Relaxed surfaces of Y3C (Immm)

Miller indices refer to the conventional cell with roughly a = 3.6 Å, b = 5.0 Å, c = 11.3 Å. A slab's termination, or an adsorbate's site, needn't be the most stable one. Unless it was free, the lattice is the bulk crystal's, which may come from another functional.

A (001) slab (2 C and 6 Y atoms), relaxed in RPBE:
8
Lattice="3.6296 0 0 0 5.0201 0 0 0 24.3411" pbc="T T F"
Y 1.815 2.51 7.675
C 0 2.51 9.231
Y 0 0 9.361
Y 1.815 2.51 11.036
Y 0 0 13.305
Y 1.815 2.51 14.98
C 1.815 0 15.11
Y 0 0 16.666

A (001) slab with H added as an adsorbate (4 C, 1 H and 12 Y atoms, net moment 0.5 μB), relaxed in RPBE with the first 8 atoms held:
17
Lattice="3.6296 5.0201 0 -3.6296 5.0201 0 0 0 24.3411" pbc="T T F"
Y -1.815 2.51 6.425
Y 1.815 2.51 6.425
C 0 2.51 7.981
C 0 7.53 7.981
Y 0 0 8.111
Y 0 5.02 8.111
Y -1.815 2.51 9.786
Y 1.815 2.51 9.786
Y 0 5.029 12.06
Y 0 10.032 12.061
Y -1.813 2.51 13.729
Y 1.813 2.51 13.729
C -1.815 5.02 13.87
C 1.815 5.02 13.87
H 0 2.513 15.138
Y 0 0.02 15.423
Y 0 4.999 15.422

A (001) slab with H added as an adsorbate (4 C, 1 H and 12 Y atoms, net moment 1.3 μB), relaxed in RPBE with the first 8 atoms held:
17
Lattice="3.6296 5.0201 0 -3.6296 5.0201 0 0 0 24.3411" pbc="T T F"
Y -1.815 2.51 6.425
Y 1.815 2.51 6.425
C 0 2.51 7.981
C 0 7.53 7.981
Y 0 0 8.111
Y 0 5.02 8.111
Y -1.815 2.51 9.786
Y 1.815 2.51 9.786
Y 0.011 5.021 12.076
Y 3.619 5.021 12.076
Y 1.815 2.522 13.713
C -1.815 5.081 13.746
Y -1.815 2.529 13.909
C 1.815 5.049 13.884
Y -3.546 4.93 15.426
Y -0.083 4.93 15.426
H -1.815 3.543 16.001

A (001) slab with OH added as an adsorbate (4 C, 1 H, 1 O and 12 Y atoms, net moment 1.3 μB), relaxed in RPBE with the first 8 atoms held:
18
Lattice="3.6296 5.0201 0 -3.6296 5.0201 0 0 0 24.3411" pbc="T T F"
Y -1.815 2.51 6.425
Y 1.815 2.51 6.425
C 0 2.51 7.981
C 0 7.53 7.981
Y 0 0 8.111
Y 0 5.02 8.111
Y -1.815 2.51 9.786
Y 1.815 2.51 9.786
Y 0.004 5.02 12.086
Y 3.626 5.02 12.086
Y 1.815 2.545 13.738
Y 1.815 7.496 13.74
C -1.815 5.031 13.82
C 1.815 5.024 13.807
Y -3.537 5.013 15.494
Y -0.092 5.013 15.494
O -1.815 4.863 16.985
H -1.815 4.542 17.899

A (001) slab (2 C and 6 Y atoms), relaxed in r2SCAN+rVV10:
8
Lattice="3.6296 0 0 0 5.0201 0 0 0 24.318" pbc="T T F"
Y 1.815 2.51 7.732
C 0 2.51 9.261
Y 0 0 9.392
Y 1.815 2.51 11.055
Y 0 0 13.263
Y 1.815 2.51 14.927
C 1.815 0 15.056
Y 0 0 16.586

A (110) slab (16 C and 48 Y atoms), relaxed in r2SCAN+rVV10 with the first 28 atoms held:
64
Lattice="11.3158 0 0 0 12.3895 0 0 0 27.0653" pbc="T T F"
Y 1.68 1.156 12.062
Y 5.658 1.156 12.062
Y 9.636 1.156 12.062
Y 0 4.253 12.062
Y 3.978 4.253 12.062
Y 7.338 4.253 12.062
Y 1.68 7.351 12.062
Y 5.658 7.351 12.062
Y 9.636 7.351 12.062
Y 0 10.448 12.062
Y 3.978 10.448 12.062
Y 7.338 10.448 12.062
C 0 2.219 13.533
C 5.658 5.316 13.533
C 0 8.414 13.533
C 5.658 11.511 13.533
Y 0 0.185 15.003
Y 3.978 0.185 15.003
Y 7.338 0.185 15.003
Y 1.68 3.282 15.003
Y 5.658 3.282 15.003
Y 9.636 3.282 15.003
Y 0 6.38 15.003
Y 3.978 6.38 15.003
Y 7.338 6.38 15.003
Y 1.68 9.477 15.003
Y 5.658 9.477 15.003
Y 9.636 9.477 15.003
Y 5.658 4.696 8.776
Y 0 7.831 8.809
Y 0 1.894 9.006
Y 5.658 11.132 9.038
Y 3.882 1.993 9.333
Y 7.433 1.993 9.333
Y 1.756 5.091 9.321
Y 9.56 5.091 9.321
Y 4.028 8.12 9.305
Y 7.288 8.12 9.305
Y 1.643 11.25 9.318
Y 9.673 11.25 9.318
C 5.658 6.583 9.86
C 0 9.724 9.864
C 5.658 3.051 10.546
C 0 0.26 10.599
C 0 6.168 10.56
C 5.658 9.519 10.63
C 0 10.406 16.436
C 5.658 1.368 16.506
C 0 4.484 16.519
C 5.658 7.275 16.466
C 0 0.953 17.205
C 5.658 10.202 17.2
Y 3.902 2.444 17.744
Y 7.414 2.444 17.744
Y 1.775 5.543 17.732
Y 9.54 5.543 17.732
Y 4.015 8.675 17.748
Y 7.301 8.675 17.748
Y 1.63 11.806 17.76
Y 9.686 11.806 17.76
Y 0 8.794 18.028
Y 5.658 5.642 18.06
Y 0 2.84 18.29
Y 5.658 12.094 18.256

A (011) slab (6 C and 18 Y atoms), relaxed in r2SCAN+rVV10:
24
Lattice="3.6296 0 0 0 12.3794 0 0 0 29.0664" pbc="T T F"
Y 0 12.164 7.887
Y 1.815 2.386 9.148
Y 0 8.666 9.304
C 0 0.925 9.92
C 1.815 7.293 10.099
Y 0 5.662 10.511
Y 1.815 11.768 10.712
Y 0 2.072 12.154
Y 1.815 8.192 12.336
Y 1.815 4.607 13.761
Y 0 10.758 13.933
C 0 3.072 14.448
C 1.815 9.226 14.621
Y 1.815 1.541 15.137
Y 0 7.691 15.308
Y 0 4.107 16.733
Y 1.815 10.224 16.915
Y 0 0.528 18.357
Y 1.815 6.636 18.559
C 0 5.005 18.97
C 1.815 11.371 19.15
Y 1.815 3.631 19.765
Y 0 9.91 19.921
Y 1.815 0.132 21.182

A (103) slab (8 C and 24 Y atoms), relaxed in r2SCAN+rVV10:
32
Lattice="5.0201 0 0 0 15.7039 0 0 0 23.4317" pbc="T T F"
Y 0 0.2 7.795
Y 0 5.693 7.767
Y 2.51 8.052 7.795
Y 2.51 13.545 7.767
C 2.51 5.721 7.941
C 0 13.573 7.941
Y 2.51 3.214 8.009
Y 0 11.066 8.009
Y 2.51 5.62 10.31
Y 0 13.472 10.31
Y 0 3.098 10.369
C 2.51 3.132 10.378
Y 2.51 10.95 10.369
C 0 10.984 10.378
Y 2.51 0.656 10.544
Y 0 8.507 10.544
Y 2.51 3.069 12.888
Y 0 10.921 12.888
Y 0 0.627 13.062
C 2.51 0.593 13.054
Y 0 5.957 13.121
C 0 8.445 13.054
Y 2.51 8.479 13.062
Y 2.51 13.809 13.121
Y 2.51 0.511 15.422
Y 0 8.363 15.422
C 0 5.856 15.49
C 2.51 13.708 15.49
Y 0 3.524 15.637
Y 2.51 11.376 15.637
Y 2.51 5.883 15.665
Y 0 13.735 15.665

A (010) slab (6 C and 18 Y atoms), relaxed in r2SCAN+rVV10:
24
Lattice="3.6296 0 0 0 11.3158 0 0 0 27.8503" pbc="T T F"
Y 0 4.025 7.65
Y 0 7.291 7.65
Y 0 0 7.767
C 1.815 5.658 7.8
C 0 0 10.096
Y 1.815 1.699 10.122
Y 1.815 9.616 10.122
Y 1.815 5.658 10.219
Y 0 0 12.63
Y 0 3.975 12.696
C 1.815 5.658 12.717
Y 0 7.341 12.696
C 0 0 15.132
Y 1.815 1.683 15.155
Y 1.815 5.658 15.221
Y 1.815 9.633 15.155
Y 0 0 17.631
Y 0 3.959 17.729
Y 0 7.357 17.729
C 1.815 5.658 17.754
C 0 0 20.05
Y 1.815 5.658 20.084
Y 1.815 1.633 20.2
Y 1.815 9.683 20.2

A (110) slab (8 C and 24 Y atoms), relaxed in r2SCAN+rVV10 with the first 16 atoms held:
32
Lattice="6.1948 0 0 0 11.3158 0 0 0 25.5946" pbc="T T F"
Y 1.942 0 10.591
Y 5.039 1.68 10.591
Y 1.942 3.978 10.591
Y 5.039 5.658 10.591
Y 1.942 7.338 10.591
Y 5.039 9.636 10.591
C 3.976 0 12.062
C 0.878 5.658 12.062
Y 6.01 0 13.533
Y 2.912 1.68 13.533
Y 6.01 3.978 13.533
Y 2.912 5.658 13.533
Y 6.01 7.338 13.533
Y 2.912 9.636 13.533
C 1.849 0 15.003
C 4.946 5.658 15.003
Y 4.2 0 7.665
Y 1.103 5.658 7.665
Y 0.903 1.763 7.778
Y 4.001 3.895 7.778
Y 4.001 7.421 7.778
Y 0.903 9.553 7.778
C 6.137 0 9.087
C 3.039 5.658 9.088
C 5.128 0 15.669
C 2.031 5.658 15.67
Y 0.419 1.628 16.245
Y 3.516 4.029 16.244
Y 3.516 7.286 16.244
Y 0.419 9.687 16.245
Y 3.276 0 16.79
Y 0.179 5.658 16.791

A (012) slab (6 C and 18 Y atoms), relaxed in r2SCAN+rVV10:
24
Lattice="3.6296 0 0 0 15.1279 0 0 0 28.4428" pbc="T T F"
Y 0 0.006 7.894
Y 1.815 2.849 8.688
C 0 1.562 9.593
Y 0 12.085 10.454
Y 1.815 0.191 10.72
Y 0 3.018 11.615
C 1.815 11.01 11.609
Y 1.815 5.988 11.883
Y 0 9.561 12.466
C 0 4.962 13.155
Y 1.815 12.45 13.551
Y 0 0.257 14.006
Y 1.815 3.838 14.442
Y 0 6.772 14.897
C 1.815 14.261 15.293
Y 1.815 9.662 15.983
Y 0 13.235 16.565
Y 1.815 1.077 16.833
C 0 8.212 16.84
Y 0 3.904 17.728
Y 1.815 7.137 17.994
C 1.815 2.533 18.855
Y 0 1.245 19.759
Y 1.815 4.089 20.554

A (031) slab (14 C and 42 Y atoms), relaxed in r2SCAN+rVV10 with the first 22 atoms held:
56
Lattice="3.6296 0 0 0 34.3167 0 0 0 28.5429" pbc="T T F"
Y 0 4.669 12.034
Y 1.815 21.828 12.034
Y 0 0.734 12.616
Y 1.815 17.893 12.616
Y 1.815 13.958 13.198
Y 0 31.116 13.198
C 0 12.296 13.444
C 1.815 29.454 13.444
Y 1.815 10.634 13.69
Y 0 27.792 13.69
Y 1.815 6.699 14.271
Y 0 23.857 14.271
Y 1.815 2.764 14.853
Y 0 19.922 14.853
C 0 1.102 15.099
C 1.815 18.26 15.099
Y 0 16.598 15.345
Y 1.815 33.756 15.345
Y 0 12.663 15.927
Y 1.815 29.821 15.927
Y 0 8.728 16.509
Y 1.815 25.886 16.509
Y 0 34.077 7.847
Y 0 30.263 8.231
C 1.815 28.68 8.614
Y 0 27.045 8.71
Y 0 23.134 9.44
Y 1.815 1.904 9.81
Y 0 19.141 9.871
C 0 0.289 10.121
C 1.815 17.539 10.247
Y 0 15.896 10.36
Y 1.815 32.909 10.421
Y 1.815 29.06 10.999
Y 0 11.951 11.117
Y 0 7.924 11.494
Y 1.815 25.164 11.512
C 0 23.485 11.743
C 1.815 6.39 11.92
C 0 24.166 16.623
C 1.815 7.07 16.8
Y 0 5.391 17.031
Y 1.815 22.631 17.048
Y 1.815 18.605 17.426
Y 0 1.496 17.543
Y 0 31.963 18.122
Y 1.815 14.66 18.183
C 0 13.016 18.295
C 1.815 30.266 18.422
Y 1.815 11.415 18.672
Y 0 28.652 18.732
Y 1.815 7.422 19.103
Y 1.815 3.512 19.834
C 0 1.877 19.929
Y 1.815 0.293 20.312
Y 1.815 30.796 20.696

A (031) slab (14 C and 42 Y atoms), relaxed in r2SCAN+rVV10:
56
Lattice="3.6296 0 0 0 34.3167 0 0 0 26.8876" pbc="T T F"
Y 0 34.072 7.892
Y 1.815 13.008 8.143
Y 0 30.282 8.375
C 0 11.457 8.496
Y 1.815 9.809 8.661
C 1.815 28.683 8.72
Y 0 27.054 8.752
Y 1.815 5.95 9.434
Y 0 23.163 9.452
Y 1.815 1.963 9.836
Y 0 19.214 9.852
C 0 0.316 10.156
Y 0 15.963 10.153
C 1.815 17.642 10.231
Y 1.815 32.944 10.497
Y 0 11.904 10.878
Y 1.815 28.992 11.118
Y 0 7.989 11.502
Y 1.815 25.166 11.555
C 1.815 6.315 11.745
C 0 23.482 11.759
Y 0 4.633 12.001
Y 1.815 21.81 12.019
Y 0 0.766 12.642
Y 1.815 17.902 12.628
Y 1.815 14.014 13.021
C 0 12.351 13.319
Y 0 31.062 13.282
Y 1.815 10.686 13.606
C 1.815 29.397 13.567
Y 0 27.734 13.866
Y 1.815 6.665 14.245
Y 0 23.846 14.26
Y 1.815 2.798 14.886
Y 0 19.938 14.868
C 0 1.116 15.142
C 1.815 18.266 15.128
Y 0 16.582 15.332
Y 1.815 33.759 15.385
Y 0 12.757 15.769
Y 1.815 29.843 16.009
Y 0 8.805 16.39
C 1.815 7.115 16.731
C 0 24.106 16.657
Y 1.815 25.785 16.734
Y 1.815 22.534 17.036
Y 0 5.469 17.051
Y 1.815 18.584 17.436
Y 0 1.48 17.453
Y 1.815 14.694 18.135
C 0 13.066 18.166
Y 0 31.939 18.225
C 1.815 30.291 18.391
Y 1.815 11.466 18.511
Y 0 28.74 18.744
Y 1.815 7.677 18.994

A (015) slab (10 C and 30 Y atoms), relaxed in r2SCAN+rVV10 with the first 14 atoms held:
40
Lattice="3.6296 0 0 0 27.5333 0 0 0 25.616" pbc="T T F"
Y 0 1.561 11.245
Y 1.815 15.327 11.245
C 1.815 6.828 11.776
C 0 20.594 11.776
Y 0 12.095 12.308
Y 1.815 25.861 12.308
Y 1.815 9.116 12.808
Y 0 22.883 12.808
Y 0 6.137 13.308
Y 1.815 19.904 13.308
C 1.815 11.404 13.84
C 0 25.171 13.84
Y 1.815 2.905 14.371
Y 0 16.671 14.371
Y 1.815 0.735 8.211
Y 1.815 16.792 8.282
Y 0 3.622 8.451
Y 0 13.822 8.696
Y 1.815 10.678 9.431
Y 0 25.686 9.493
C 1.815 2.656 9.619
C 0 16.066 9.666
Y 0 7.412 10.19
C 1.815 26.96 10.152
Y 1.815 21.254 10.3
Y 0 18.282 10.853
Y 1.815 4.514 11.064
Y 0 27.484 14.552
Y 1.815 13.716 14.763
Y 0 10.745 15.316
Y 1.815 24.586 15.425
C 0 5.04 15.465
C 1.815 15.933 15.95
C 0 1.811 15.996
Y 1.815 6.315 16.123
Y 0 21.32 16.186
Y 1.815 18.177 16.919
Y 1.815 0.844 17.164
Y 0 15.206 17.334
Y 0 3.732 17.405

A (015) slab (10 C and 30 Y atoms), relaxed in r2SCAN+rVV10 with the first 16 atoms held:
40
Lattice="3.6296 0 0 0 27.5333 0 0 0 25.0844" pbc="T T F"
Y 0 4.502 10.745
Y 1.815 18.269 10.745
Y 1.815 1.524 11.245
Y 0 15.29 11.245
C 0 6.791 11.776
C 1.815 20.557 11.776
Y 1.815 12.058 12.308
Y 0 25.824 12.308
Y 0 9.079 12.808
Y 1.815 22.846 12.808
Y 1.815 6.1 13.308
Y 0 19.867 13.308
C 0 11.367 13.84
C 1.815 25.134 13.84
Y 0 2.868 14.371
Y 1.815 16.634 14.371
Y 0 0.511 8.187
Y 1.815 14.277 8.187
Y 1.815 3.358 8.275
Y 0 17.125 8.275
C 0 2.497 9.534
Y 0 11.691 9.486
C 1.815 16.264 9.534
Y 1.815 25.457 9.486
C 1.815 12.979 10.105
C 0 26.745 10.105
Y 1.815 7.453 10.288
Y 0 21.22 10.288
Y 0 13.717 14.729
Y 1.815 27.483 14.729
Y 1.815 10.761 15.423
Y 0 24.527 15.423
C 1.815 2.155 15.951
C 0 15.922 15.951
Y 0 7.507 16.181
Y 1.815 21.273 16.181
Y 1.815 4.327 16.974
Y 0 18.094 16.974
Y 0 1.309 17.269
Y 1.815 15.075 17.269

A (211) slab (14 C and 42 Y atoms, net moment 1.5 μB), relaxed in r2SCAN+rVV10:
56
Lattice="10.6761 0 0 -4.7211 11.4438 0 0 0 28.8008" pbc="T T F"
Y 0.863 1.02 8.713
Y 4.138 2.448 9.337
Y 6.999 8.259 9.322
Y 7.244 4.711 9.689
Y -0.546 10.466 9.753
C 9.635 0.859 9.91
Y -0.752 6.678 10.018
Y 7.282 0.812 10.055
C 1.924 2.551 10.104
Y 2.612 8.323 10.711
C 7.689 6.688 10.876
C 4.833 0.901 10.997
Y -0.423 2.782 11.059
Y 2.394 4.777 11.187
Y 5.449 10.761 11.503
Y 5.371 6.623 11.772
Y 2.463 1.141 11.964
Y 5.552 2.826 12.514
C 2.991 6.844 12.467
Y -2.328 8.576 12.487
Y 8.405 5.252 12.914
Y 0.796 10.954 12.947
C 0.156 1.224 13.009
Y 0.652 6.978 13.36
Y 8.458 1.331 13.633
Y 3.666 8.75 14.039
Y 0.775 3.129 14.354
C -1.655 7.127 14.358
C 6.086 1.4 14.452
Y 3.651 5.4 14.469
Y -3.96 11.222 14.792
Y 6.644 7.21 15.181
Y 3.77 1.551 15.447
C 4.275 7.299 15.812
Y 6.703 3.27 15.908
Y -1.081 9.021 15.858
C 1.432 1.679 16.349
Y -1.129 5.709 16.316
Y 2.029 11.39 16.325
Y 1.972 7.384 16.857
Y 9.726 1.891 17.047
Y 4.929 9.214 17.325
Y 2.03 3.759 17.633
Y 4.862 5.747 17.757
C -0.391 7.632 17.795
C 7.413 1.837 17.944
Y 1.821 0.201 18.111
C 2.513 5.963 18.706
Y 5.172 1.853 18.788
Y -2.85 7.732 18.768
C 5.468 7.666 18.911
Y 7.857 3.803 19.139
Y 0.239 9.518 19.06
Y 8.064 0.233 19.497
Y 0.289 6.106 19.48
Y 3.569 7.463 20.128

A (001) slab with N added as an adsorbate (4 C, 1 N and 12 Y atoms, net moment 0.9 μB), relaxed in RPBE with the first 8 atoms held:
17
Lattice="3.6296 5.0201 0 -3.6296 5.0201 0 0 0 24.3411" pbc="T T F"
Y -1.815 2.51 6.425
Y 1.815 2.51 6.425
C 0 2.51 7.981
C 0 7.53 7.981
Y 0 0 8.111
Y 0 5.02 8.111
Y -1.815 2.51 9.786
Y 1.815 2.51 9.786
Y -0.001 5.025 12.04
Y -0.001 10.036 12.04
C -1.816 5.02 13.826
C 1.814 5.02 13.826
Y -1.778 7.53 13.782
Y 1.776 7.53 13.782
N -0.001 2.51 15.046
Y -0.001 0.288 15.41
Y -0.001 4.732 15.41

A (001) slab with Y4 beyond the crystal's formula (4 C and 16 Y atoms, net moment 3.3 μB), relaxed in r2SCAN+rVV10:
20
Lattice="3.6296 0 0 0 10.0402 0 0 0 29.9759" pbc="T T F"
Y 0 0 7.771
C 1.815 0 9.345
Y 1.815 2.481 9.333
Y 1.815 7.559 9.333
Y 0 0 11.05
Y 0 5.02 11.296
Y 1.815 2.513 13.307
Y 1.815 7.527 13.307
Y 0 0 15.008
C 0 2.51 14.988
Y 0 5.02 14.967
C 0 7.53 14.988
Y 1.815 2.507 16.669
Y 1.815 7.533 16.669
Y 0 0 18.68
Y 0 5.02 18.926
Y 1.815 2.539 20.643
C 1.815 5.02 20.631
Y 1.815 7.501 20.643
Y 0 5.02 22.205

A (001) slab with Y6 beyond the crystal's formula (4 C and 18 Y atoms, net moment 4.3 μB), relaxed in r2SCAN+rVV10:
22
Lattice="3.6296 0 0 0 10.0402 0 0 0 29.9759" pbc="T T F"
Y 0 0 7.673
Y 0 5.02 7.749
C 1.815 5.02 9.264
Y 1.815 2.537 9.455
Y 1.815 7.503 9.455
Y 0 0 11.146
Y 0 5.02 11.1
Y 1.815 2.473 13.308
Y 1.815 7.567 13.308
Y 0 0 15.022
C 0 2.51 14.988
Y 0 5.02 14.954
C 0 7.53 14.988
Y 1.815 2.547 16.668
Y 1.815 7.493 16.668
Y 0 5.02 18.83
Y 0 0 18.876
Y 1.815 2.483 20.521
Y 1.815 7.557 20.521
C 1.815 0 20.712
Y 0 0 22.227
Y 0 5.02 22.303
